Relaxed structures from a DFT study of a Si dangling bond (backed by three Si, a centre of the Pb family) near the interface of nitrided SiO2 on Si(110)

They can include metastable forms and reference structures, such as a clean host or a free molecule. Learned potentials proposed many of the starting structures, and made any amorphous part.

A periodic cell (H7N16O136Si310, charge -1), relaxed in HSE06:
469
Lattice="10.8886 11.5491 0 -10.8886 11.5491 0 -0.726 -0.4287 31.4864" pbc="T T T"
Si 1.331 7.778 0.548
Si 1.331 19.327 0.549
Si 2.54 5.651 0.697
Si 2.54 17.199 0.697
Si -2.92 5.514 0.949
Si -4.205 7.494 0.943
Si 6.684 7.494 0.944
Si -8.072 9.535 0.896
Si 2.816 9.535 0.896
Si -4.348 11.327 0.94
Si 6.54 11.327 0.94
Si -3.15 13.316 0.876
Si 7.739 13.316 0.875
Si -9.63 11.352 0.999
Si 1.258 11.352 0.998
Si -2.92 17.063 0.95
Si 1.084 3.865 1.097
Si -2.918 9.45 1.054
Si 7.971 9.45 1.054
Si -8.53 13.444 1.077
Si 2.359 13.444 1.077
Si 1.084 15.414 1.097
Si -4.383 15.25 1.176
Si 6.506 15.25 1.175
Si -0.102 7.618 2.613
Si -0.102 19.166 2.613
Si -1.57 1.778 2.702
Si 3.834 5.714 2.743
Si -1.57 13.328 2.702
Si 3.834 17.263 2.743
Si -1.532 5.717 2.826
Si -1.532 17.265 2.827
Si -0.283 3.751 2.938
Si -5.582 7.541 2.86
Si 5.306 7.54 2.86
Si -6.923 9.474 2.909
Si -1.52 9.497 2.918
Si 3.966 9.474 2.908
Si -5.667 11.428 2.883
Si -0.154 11.422 2.888
Si 5.221 11.428 2.882
Si 10.735 11.421 2.889
Si 3.796 13.324 2.95
Si -0.283 15.3 2.938
Si -1.52 21.046 2.918
Si -7.092 13.324 2.95
Si -5.782 15.29 2.993
Si 5.107 15.29 2.992
Si 2.492 5.673 4.689
Si 1.14 7.589 4.657
Si -2.909 13.358 4.678
Si 7.979 13.358 4.678
Si 2.492 17.221 4.689
Si 1.14 19.138 4.657
Si 1.151 3.727 4.793
Si -2.908 5.684 4.755
Si -4.271 7.58 4.795
Si 6.617 7.579 4.796
Si -8.375 9.491 4.758
Si -2.91 9.5 4.811
Si 2.514 9.491 4.758
Si 7.978 9.5 4.811
Si -9.732 11.423 4.828
Si -4.26 11.439 4.764
Si 1.156 11.423 4.828
Si 6.629 11.439 4.764
Si -4.272 15.295 4.785
Si 1.151 15.276 4.795
Si 6.616 15.295 4.784
Si -2.907 17.233 4.756
Si -8.394 13.344 4.871
Si 2.494 13.344 4.871
Si -1.567 1.812 6.636
Si 3.874 5.658 6.624
Si -0.206 7.588 6.623
Si -1.567 13.362 6.637
Si 3.873 17.207 6.624
Si -0.206 19.136 6.624
Si -0.204 3.736 6.701
Si -1.559 5.66 6.683
Si -5.654 7.582 6.688
Si 5.234 7.582 6.689
Si -7.008 9.508 6.678
Si -1.57 9.504 6.73
Si 3.88 9.508 6.679
Si -5.634 11.429 6.69
Si -0.218 11.428 6.721
Si 5.253 11.429 6.689
Si 10.671 11.427 6.72
Si -6.987 13.361 6.741
Si 3.901 13.36 6.741
Si -5.631 15.292 6.702
Si -0.204 15.285 6.703
Si 5.257 15.292 6.7
Si -1.559 17.209 6.684
Si -1.57 21.052 6.73
Si 1.166 3.732 8.604
Si -2.919 5.665 8.61
Si 2.52 5.661 8.558
Si -4.292 7.58 8.609
Si 1.158 7.585 8.56
Si 6.597 7.579 8.61
Si -8.371 9.511 8.596
Si -2.931 9.503 8.644
Si 2.517 9.512 8.596
Si 7.957 9.502 8.642
Si -9.727 11.437 8.623
Si -4.286 11.431 8.626
Si 1.16 11.437 8.625
Si 6.602 11.43 8.625
Si -8.36 13.357 8.649
Si -2.925 13.358 8.574
Si 2.528 13.357 8.649
Si 7.961 13.358 8.572
Si -4.279 15.289 8.615
Si 1.165 15.281 8.608
Si 6.609 15.29 8.613
Si -2.918 17.213 8.612
Si 2.519 17.209 8.558
Si 1.158 19.134 8.56
Si -1.558 1.807 10.496
Si -0.196 3.733 10.513
Si -1.555 5.663 10.533
Si 3.873 5.66 10.488
Si -5.657 7.585 10.518
Si -0.194 7.589 10.508
Si 5.232 7.585 10.519
Si -7.014 9.51 10.52
Si 3.873 9.508 10.521
Si -11.088 11.433 10.538
Si -0.2 11.435 10.54
Si -1.561 13.357 10.501
Si -5.649 15.287 10.521
Si -0.196 15.28 10.518
Si 5.236 15.287 10.517
Si -1.554 17.211 10.536
Si 3.872 17.211 10.488
Si -0.193 19.137 10.507
Si -1.56 9.51 10.558
Si -5.647 11.429 10.559
Si 5.238 11.429 10.556
Si -7.001 13.357 10.568
Si 3.884 13.357 10.57
Si -1.56 21.057 10.556
Si 1.165 3.726 12.427
Si 2.519 5.664 12.412
Si -4.287 7.597 12.428
Si 1.158 7.591 12.444
Si 6.602 7.591 12.429
Si -8.36 9.516 12.449
Si 2.523 9.519 12.448
Si 7.954 13.349 12.407
Si -2.924 13.35 12.422
Si -4.277 15.274 12.42
Si 1.157 15.275 12.438
Si 6.607 15.279 12.418
Si 2.514 17.211 12.409
Si 1.158 19.141 12.443
Si -2.933 5.67 12.451
Si -2.921 9.514 12.486
Si 7.966 9.509 12.482
Si -9.725 11.435 12.456
Si -4.283 11.437 12.488
Si 1.156 11.436 12.462
Si 6.602 11.431 12.486
Si -8.357 13.348 12.495
Si 2.526 13.347 12.494
Si -2.93 17.215 12.455
Si -1.6 1.781 14.336
Si -0.269 3.721 14.284
Si 3.928 5.657 14.296
Si -5.631 7.609 14.346
Si 5.257 7.61 14.348
Si -5.646 15.259 14.321
Si -0.27 15.257 14.299
Si 5.22 15.262 14.305
Si 3.916 17.213 14.295
Si -1.576 5.67 14.379
Si -0.212 7.601 14.374
Si -1.56 9.53 14.414
Si 3.909 9.54 14.354
Si -6.964 9.551 14.351
Si -11.103 11.433 14.359
Si -0.216 11.447 14.368
Si -6.994 13.33 14.431
Si -1.62 13.331 14.373
Si 3.876 13.329 14.439
Si -1.577 17.206 14.386
Si -0.212 19.136 14.374
Si -1.559 21.066 14.409
Si -5.577 11.439 14.475
Si 5.288 11.432 14.46
Si 1.123 3.735 16.134
Si 2.491 5.633 16.13
Si 2.479 17.161 16.129
Si -4.199 7.645 16.215
Si 1.273 7.621 16.201
Si 6.687 7.628 16.221
Si -8.345 9.572 16.237
Si 2.525 9.592 16.238
Si -4.269 15.212 16.199
Si 6.584 15.249 16.19
Si 1.086 15.279 16.174
Si 1.278 19.159 16.197
Si -2.979 5.651 16.284
Si -9.805 11.421 16.315
Si 1.042 11.427 16.348
Si 7.941 13.344 16.271
Si -8.462 13.362 16.296
Si 2.396 13.361 16.295
Si -2.978 17.187 16.294
Si -2.814 9.533 16.418
Si 8.069 9.52 16.407
Si -2.85 13.352 16.393
Si -4.244 11.423 16.474
Si 6.61 11.386 16.463
Si 3.925 5.638 17.939
Si 3.919 17.193 17.932
Si -5.68 7.571 17.978
Si 5.204 7.573 17.985
Si -0.169 3.788 18.052
Si -1.451 5.727 18.052
Si -0.006 7.54 18.129
Si -0.243 15.21 18.08
Si -5.656 15.267 18.064
Si 5.212 15.262 18.067
Si -1.438 17.212 18.053
Si -0.001 19.035 18.12
Si -1.566 1.881 18.159
Si -7.099 9.396 18.219
Si 3.779 9.392 18.215
Si -7.14 13.336 18.229
Si 3.728 13.333 18.22
Si -0.263 -0.061 18.291
Si -5.798 11.456 18.332
Si 5.069 11.456 18.332
Si -0.347 11.608 18.303
Si -1.394 9.441 18.369
Si -1.401 20.924 18.354
Si -1.78 13.45 18.482
O 0.915 3.982 19.292
O 0.888 15.502 19.287
O -4.586 15.597 19.303
O 6.309 15.559 19.295
H -2.43 1.946 19.37
O 3.201 5.822 19.409
O -8.138 8.916 19.425
O 2.751 8.911 19.428
O 3.199 17.386 19.401
O -4.977 7.475 19.458
O 5.9 7.483 19.469
O -10.192 11.808 19.587
O 0.706 11.823 19.564
O -1.821 5.936 19.671
N 0.648 7.103 19.739
O -2.263 9.046 19.729
O -1.817 17.489 19.666
N 0.652 18.648 19.739
O -2.265 20.594 19.724
O -5.292 11.934 19.878
O 5.607 11.954 19.863
N -7.744 12.971 19.884
N 3.146 12.974 19.88
Si 1.848 8.079 20.509
Si 1.85 19.627 20.505
Si -9.245 12.61 20.613
Si 1.637 12.61 20.605
Si -0.612 6.353 20.706
Si -0.611 17.893 20.704
Si -6.291 12.841 20.826
Si 4.594 12.844 20.82
Si 1.031 3.926 20.911
Si 1.023 15.463 20.9
Si -4.907 15.597 20.892
Si 5.978 15.592 20.887
Si 3.436 5.689 21.006
Si -4.987 7.14 21.029
Si 5.897 7.144 21.039
Si 3.43 17.238 20.997
O -5.946 14.396 21.097
O 4.939 14.396 21.109
Si -2.357 8.473 21.243
Si -2.354 20.017 21.242
O 0.887 2.354 21.265
N -5.715 5.553 21.302
O 0.903 13.898 21.291
N -5.715 17.106 21.319
O 2.491 4.44 21.43
O 1.099 9.236 21.371
O 2.487 15.99 21.411
O 1.104 20.79 21.366
O -3.474 7.33 21.483
O -3.476 18.883 21.488
N -0.236 4.9 21.584
N -0.234 16.448 21.587
O -3.576 3.57 21.691
N 2.821 7.172 21.665
O -1.069 7.581 21.672
O -3.582 15.131 21.708
N 2.823 18.722 21.662
O -1.065 19.128 21.666
O -5.745 8.298 21.879
O 5.141 8.302 21.89
O -8.913 11.669 21.872
O 1.989 11.658 21.854
O 8.287 9.775 22.14
O -2.611 9.77 22.153
O -6.242 12.225 22.314
O 4.656 12.215 22.303
O -2.653 12.466 22.323
O 8.235 12.47 22.307
Si -9.185 10.222 22.49
Si 1.701 10.225 22.487
Si -3.095 2.437 22.77
Si -7.09 8.131 22.754
Si 3.793 8.131 22.762
Si -3.093 13.986 22.77
O -7.812 9.549 23.019
O 3.067 9.546 23.03
Si -0.896 4.521 23.142
Si -2.854 11.033 23.104
Si 8.04 11.034 23.095
Si -0.895 16.068 23.141
O -1.727 3.117 23.337
O -1.726 14.667 23.341
O -1.919 5.669 23.64
O -1.916 17.22 23.64
O -10.213 10.405 23.69
O 0.668 10.424 23.68
O -4.36 11.054 23.714
O 6.536 11.053 23.707
Si -5.381 12.317 23.68
Si 5.509 12.311 23.673
O -4.413 13.66 23.723
O 6.476 13.658 23.719
O 0.452 4.478 24.054
O 0.452 16.028 24.057
O -6.673 7.581 24.227
O 4.211 7.577 24.233
O -1.839 10.852 24.341
O 9.059 10.862 24.329
O -4.157 6.842 24.523
O -4.159 18.389 24.522
Si -2.747 6.155 24.946
Si -0.348 10.608 24.888
O -6.465 12.226 24.893
O 4.426 12.219 24.886
Si -2.749 17.699 24.945
Si -0.346 22.154 24.89
Si -5.581 6.993 25.271
Si 5.307 6.99 25.273
Si 0.902 5.167 25.434
O 0.773 6.8 25.419
Si 0.9 16.718 25.435
O 0.768 18.352 25.422
O 0.039 0.378 25.747
O -6.113 5.547 25.698
O 4.777 5.543 25.7
O -1.86 7.282 25.686
O 0.037 11.929 25.747
O -1.866 18.826 25.691
O 2.368 4.614 25.846
H -3.028 5.019 25.833
O -0.221 9.286 25.823
O 2.367 16.168 25.848
H -3.031 16.561 25.829
O -0.235 20.835 25.829
Si -0.386 7.712 26.151
Si -0.393 19.258 26.156
O -5.892 10.143 26.326
O 5 10.143 26.326
Si -6.746 11.489 26.306
Si 4.144 11.487 26.302
O -0.253 4.722 26.48
O -0.253 16.274 26.483
Si 3.802 4.695 26.627
Si 3.801 16.248 26.627
O 5.527 7.748 26.701
O -5.361 7.75 26.7
O -8.265 11.044 26.716
O 2.626 11.043 26.714
O -6.243 14.873 26.854
O 4.646 14.878 26.853
Si -0.438 0.772 27.238
Si -0.438 12.323 27.238
Si -5.272 9.175 27.444
Si 5.618 9.174 27.444
O -1.921 11.678 27.397
O 8.968 11.675 27.394
O -0.459 2.351 27.501
O -6.19 12.396 27.509
O 4.698 12.4 27.502
O -0.458 13.901 27.503
O -0.289 7.468 27.75
O -3.748 9.653 27.69
O 7.142 9.65 27.69
O -0.293 19.016 27.754
Si -0.204 3.901 27.851
Si -0.204 15.451 27.852
O 3.533 5.333 28.095
Si -8.985 10.717 28.146
Si 1.905 10.717 28.143
Si -6.048 13.87 28.109
Si 4.841 13.872 28.106
O 3.534 16.885 28.096
O -10.269 11.675 28.288
O 0.621 11.675 28.286
O -9.399 9.177 28.41
O 1.492 9.177 28.41
Si 8.2 10.649 28.375
Si -2.689 10.65 28.376
O 1.243 4.141 28.505
O 1.244 15.691 28.506
O -1.306 4.513 28.864
O -6.097 9.2 28.868
O 4.793 9.2 28.867
O -1.305 16.063 28.866
Si 0.679 7.877 28.971
O -1.551 9.728 29.049
O -4.689 13.839 28.988
O 6.199 13.838 28.985
Si 0.678 19.426 28.973
Si 2.29 5.204 29.134
O -7.247 14.277 29.093
O 3.641 14.277 29.091
Si 2.291 16.755 29.134
O -1.55 21.279 29.05
O 1.722 6.695 29.264
O -7.928 11.036 29.348
O 2.963 11.037 29.345
O 1.722 18.245 29.265
O -3.451 11.547 29.481
O 7.437 11.547 29.478
O -2.296 2.383 29.829
O -2.295 13.932 29.83
Si -3.643 13.073 29.99
Si 7.245 13.073 29.988
Si -6.898 9.986 30.056
Si 3.991 9.986 30.055
Si -1.769 3.843 30.257
Si -1.768 15.392 30.258
N -0.111 8.026 30.512
H -8.171 12.534 30.525
H 2.717 12.534 30.524
N -0.111 19.575 30.514
Si -1.217 9.342 30.574
Si -7.456 14.663 30.645
Si 3.432 14.662 30.644
Si -1.217 20.891 30.575
N 2.634 4.651 30.721
N 2.635 16.2 30.722
O -2.826 4.801 31.015
O -5.909 10.847 30.992
O 4.98 10.847 30.992
O -2.826 16.35 31.016
O -7.779 9.051 31.054
O 3.109 9.053 31.053
O -0.506 3.548 31.192
H -5.798 7.109 31.219
H 5.09 7.109 31.219
N -8.253 13.284 31.204
N 2.635 13.284 31.203
O -0.506 15.097 31.194
O -2.604 8.939 31.27
O -0.56 10.658 31.265
O -6.014 14.917 31.303
O 4.875 14.915 31.301
O -2.605 20.488 31.27
O -0.56 22.207 31.266
